Relaxed crystal structures

Mg (I4/mmm), relaxed in r2SCAN:
{"group": "I4/mmm", "cell": {"a": 3.614, "c": 3.448}, "sites": [["Mg", "2a", 0, 0, 0]]}
